Relaxed structures: 4H SiC(11-20) on C2/c Nb2O5(100)

1 cell of SiC(11-20) on 2 of Nb2O5(100), with [1-100] along [001]; the film is strained by +4.1% and −3.2% in the plane and −0.3% along its normal. The learned potential PET-MAD placed the film on the substrate, for up to three pairs of terminations. DFT then relaxed up to 6 Å on each side of the interface, with the rest of the substrate held and the rest of the film rigid, and the same atoms of each slab alone.

The interface (48 C, 24 Nb, 60 O and 48 Si atoms), relaxed in r2SCAN+rVV10:
180
Lattice="0 5.5447 0 -9.7361 0 0 0 0 50.4" pbc="T T F"
O -5.008 2.349 7.421
O -0.14 2.349 7.421
O -9.595 5.122 7.424
O -4.726 5.122 7.424
Nb -5.954 0.767 8.222
Nb -1.086 0.767 8.222
O -7.405 2.125 8.206
O -2.537 2.125 8.206
Nb -8.659 3.539 8.221
Nb -3.791 3.539 8.221
O -7.199 4.896 8.204
O -2.331 4.896 8.204
O -5.383 0.87 10.013
O -0.515 0.87 10.013
O -9.223 3.641 10.013
O -4.355 3.641 10.013
O -7.583 0.005 11.349
O -2.716 0.005 11.349
O -7.022 2.777 11.349
O -2.154 2.777 11.349
Nb -6.051 1.32 11.75
Nb -1.183 1.32 11.75
Nb -8.552 4.093 11.751
Nb -3.684 4.093 11.751
O -9.384 2.2 12.556
O -4.516 2.2 12.556
O -5.22 4.972 12.556
O -0.352 4.972 12.556
O -6.95 1.142 13.648
O -2.082 1.142 13.648
O -7.654 3.915 13.648
O -2.786 3.915 13.648
Nb -8.477 2.033 14.463
Nb -3.609 2.033 14.463
Nb -6.127 4.805 14.463
Nb -1.259 4.805 14.463
O -9.46 0.571 14.845
O -4.592 0.571 14.845
O -5.144 3.344 14.845
O -0.276 3.344 14.845
O -7.788 2.5 16.185
O -2.92 2.5 16.185
O -6.816 5.272 16.185
O -1.948 5.272 16.185
O -5.144 1.657 17.524
O -0.276 1.657 17.524
O -9.46 4.429 17.524
O -4.592 4.429 17.524
Nb -6.127 0.195 17.907
Nb -1.259 0.195 17.907
Nb -8.477 2.967 17.907
Nb -3.609 2.967 17.907
O -7.654 1.086 18.722
O -2.786 1.086 18.722
O -6.95 3.858 18.722
O -2.082 3.858 18.722
O -5.219 0.038 19.82
O -0.364 0.029 19.816
O -9.383 2.784 19.816
O -4.502 2.802 19.828
Nb -3.701 0.917 20.632
Nb -6.04 3.711 20.649
Nb -1.199 3.668 20.582
Nb -8.575 0.922 20.657
O -7 2.238 21.025
O -2.147 2.191 21.034
O -7.561 5.004 20.987
O -2.739 4.988 20.992
O -0.501 4.19 22.249
O -4.32 1.29 22.444
O -9.076 1.382 22.405
O -5.364 4.141 22.392
O -6.775 0.73 23.529
O -7.962 3.839 23.542
O -2.542 3.151 23.668
O -1.848 0.364 24.004
Nb -3.265 1.585 23.991
Nb -8.115 2.084 24.007
Nb -0.62 4.468 24.121
Nb -6.013 4.695 24.125
O -0.372 2.446 24.455
O -4.167 4.775 24.844
O -6.237 2.828 24.88
O -9.022 5.53 24.992
C -3.847 2.147 26.059
Si -3.308 3.973 26.1
C -6.319 0.252 26.18
Si -5.677 2.024 26.235
Si -0.618 2.352 26.181
C -1.449 4.007 26.157
C -8.554 2.158 26.295
Si -8.129 0.386 26.378
Si -3.209 1.213 27.585
C -1.347 1.232 27.562
C -3.809 4.936 27.642
Si -0.825 4.94 27.646
Si -8.02 3.113 27.739
C -6.18 3.082 27.72
Si -5.659 4.908 27.677
C -8.704 4.893 27.762
C -6.228 0.316 29.224
Si -5.631 2.14 29.232
C -3.78 2.133 29.172
C -8.668 2.154 29.235
Si -0.784 2.156 29.175
Si -3.222 3.979 29.181
C -1.369 3.982 29.193
Si -8.087 0.322 29.257
Si -3.208 1.197 30.719
C -1.352 1.188 30.712
C -6.218 3.095 30.749
Si -5.646 4.923 30.745
C -3.795 4.907 30.73
Si -0.786 4.899 30.734
Si -8.08 3.086 30.756
C -8.67 4.911 30.762
Si -8.079 0.311 32.271
C -6.219 0.324 32.272
C -8.663 2.14 32.271
C -3.795 2.136 32.271
Si -0.782 2.123 32.271
Si -5.65 2.154 32.272
Si -3.211 3.965 32.271
C -1.352 3.951 32.271
Si -3.211 1.192 33.803
C -1.352 1.178 33.803
Si -8.079 3.083 33.803
C -6.219 3.096 33.803
C -8.663 4.913 33.803
Si -5.65 4.926 33.803
C -3.795 4.908 33.803
Si -0.782 4.896 33.803
Si -8.079 0.311 35.334
C -6.219 0.324 35.335
C -8.663 2.14 35.335
C -3.795 2.136 35.335
Si -0.782 2.123 35.334
Si -5.65 2.154 35.335
Si -3.211 3.965 35.334
C -1.352 3.951 35.334
Si -3.211 1.192 36.866
C -1.352 1.178 36.866
Si -8.079 3.083 36.866
C -6.219 3.096 36.867
C -8.663 4.913 36.867
Si -5.65 4.926 36.867
C -3.795 4.908 36.867
Si -0.782 4.896 36.866
Si -8.082 0.31 38.401
C -6.221 0.324 38.398
C -8.665 2.139 38.394
C -3.797 2.139 38.394
Si -0.784 2.125 38.393
Si -5.652 2.151 38.395
Si -3.214 3.966 38.401
C -1.355 3.953 38.397
Si -3.208 1.193 39.906
C -1.35 1.194 39.921
Si -8.077 3.084 39.906
C -6.218 3.084 39.922
C -8.661 4.917 39.939
Si -5.652 4.915 39.914
C -3.793 4.906 39.938
Si -0.784 4.908 39.913
Si -8.086 0.313 41.519
C -6.24 0.331 41.477
C -8.684 2.124 41.469
Si -5.659 2.134 41.493
Si -0.792 2.145 41.491
C -3.816 2.155 41.469
C -1.372 3.949 41.477
Si -3.217 3.965 41.52
Si -3.122 0.984 42.715
Si -7.99 3.293 42.717
Si -5.544 4.721 42.753
Si -0.675 5.102 42.753
C -1.405 1.165 42.91
C -6.273 3.112 42.912
C -8.692 4.892 42.992
C -3.826 4.931 42.99

The strained slab of 4H SiC(11-20) alone (48 C and 48 Si atoms), relaxed in r2SCAN+rVV10:
96
Lattice="0 5.5447 0 -9.7361 0 0 0 0 30.24" pbc="T T F"
C -8.747 2.076 6.672
C -3.88 2.106 6.672
C -6.333 0.303 6.777
C -1.465 3.879 6.776
Si -5.607 1.921 6.899
Si -0.739 2.261 6.898
Si -8.051 0.465 6.96
Si -3.183 3.717 6.96
C -1.426 1.127 8.2
Si -3.275 1.151 8.152
Si -8.143 3.031 8.152
C -6.294 3.054 8.201
C -8.74 4.846 8.217
Si -5.717 4.863 8.195
C -3.872 4.881 8.216
Si -0.849 4.864 8.195
C -8.713 2.101 9.747
C -3.845 2.08 9.747
Si -8.13 0.264 9.772
C -6.273 0.259 9.768
Si -5.699 2.09 9.766
Si -0.832 2.091 9.765
Si -3.262 3.918 9.772
C -1.405 3.923 9.768
C -1.408 1.133 11.286
Si -3.267 1.15 11.282
Si -8.135 3.031 11.282
C -6.275 3.048 11.287
Si -0.836 4.848 11.292
C -8.72 4.862 11.293
Si -5.704 4.877 11.293
C -3.852 4.863 11.293
Si -8.133 0.263 12.822
C -6.273 0.277 12.823
C -8.716 2.092 12.822
Si -5.703 2.106 12.823
C -3.848 2.088 12.822
Si -0.835 2.076 12.822
Si -3.265 3.917 12.822
C -1.405 3.903 12.822
Si -3.265 1.145 14.354
C -1.405 1.131 14.354
Si -8.133 3.036 14.354
C -6.273 3.049 14.354
Si -0.835 4.848 14.354
C -8.716 4.865 14.354
Si -5.703 4.878 14.354
C -3.848 4.86 14.354
Si -8.133 0.263 15.885
C -6.273 0.277 15.886
C -8.716 2.092 15.886
Si -5.703 2.106 15.886
C -3.848 2.088 15.886
Si -0.835 2.076 15.885
Si -3.265 3.917 15.885
C -1.405 3.903 15.885
Si -3.265 1.145 17.417
C -1.405 1.131 17.417
Si -8.133 3.036 17.417
C -6.273 3.049 17.418
Si -0.835 4.848 17.417
C -8.716 4.865 17.417
Si -5.703 4.878 17.418
C -3.848 4.86 17.418
C -6.275 0.276 18.949
C -8.718 2.091 18.945
Si -5.705 2.104 18.946
C -3.85 2.091 18.945
Si -0.837 2.078 18.944
C -1.408 3.906 18.948
Si -8.135 0.263 18.952
Si -3.268 3.919 18.952
Si -3.262 1.146 20.457
C -1.403 1.147 20.473
Si -8.13 3.037 20.457
C -6.272 3.037 20.473
C -8.715 4.87 20.49
Si -5.705 4.867 20.465
C -3.846 4.859 20.489
Si -0.838 4.86 20.464
C -6.293 0.283 22.028
C -8.737 2.076 22.02
Si -5.712 2.086 22.044
C -3.869 2.108 22.02
Si -0.845 2.097 22.042
C -1.426 3.901 22.028
Si -8.139 0.265 22.07
Si -3.27 3.918 22.071
Si -3.176 0.936 23.266
Si -8.043 3.246 23.268
Si -5.598 4.673 23.304
Si -0.728 5.054 23.304
C -1.459 1.117 23.461
C -6.326 3.064 23.463
C -8.745 4.844 23.543
C -3.88 4.883 23.541
